Computed properties of Ir6CuTi5 (Cmmm)

Ir6CuTi5 was modelled from Ir6CuAl5 (Cmmm; itself a constructed crystal) by replacing Al by Ti.

We optimised the atoms and lattice with plane-wave r2SCAN in VASP, keeping the symmetry. For comparison we relaxed it with PBEsol (GPAW) and the machine-learned potential SevenNet-l3i5.

Computing times, on virtual CPUs of a shared Intel Xeon server
Method | k-points | One run
r2SCAN (VASP) | 9×9×6 | not given
PBEsol (GPAW) | 9×9×6 | 6.4 min on 8 CPUs
SevenNet-l3i5 | n/a | 1.1 s on 1 CPU
One run is the wall time to compute the 12-atom cell from scratch, at fixed geometry with those k-points, plus any analysis of its bands, orbitals and charges, which differs between methods.

The density of states is a broadened average over interpolated bands, and can be 20% or more from the value at the Fermi level itself.

Formation energy (eV/atom): r2SCAN gives −0.868, PBEsol gives −0.744, SevenNet-l3i5 gives −0.817
Volume per atom (Å³): r2SCAN gives 14.57, PBEsol gives 14.28, SevenNet-l3i5 gives 14.77
Bulk modulus (GPa): SevenNet-l3i5 gives 229
Density of states within 0.4 eV of E_F (states/eV per atom): r2SCAN gives 0.59, PBEsol gives 0.68

It has no band gap in r2SCAN, and the states at the Fermi level are mainly Ti d and Ir d.

At 0 K, SevenNet-l3i5 finds no imaginary vibration at the zone centre.

data_Ir6CuTi5
_symmetry_space_group_name_H-M 'Cmmm'
_symmetry_Int_Tables_number 65
_cell_length_a 4.135
_cell_length_b 12.387
_cell_length_c 6.83
_cell_angle_alpha 90
_cell_angle_beta 90
_cell_angle_gamma 90
loop_
_atom_site_label
_atom_site_fract_x
_atom_site_fract_y
_atom_site_fract_z
Ti1 0 0.5 0.5
Ti2 0 0.1557 0
Ti3 0 0.1703 0.5
Cu1 0 0.5 0
Ir1 0 0 0.2599
Ir2 0 0.332 0.2428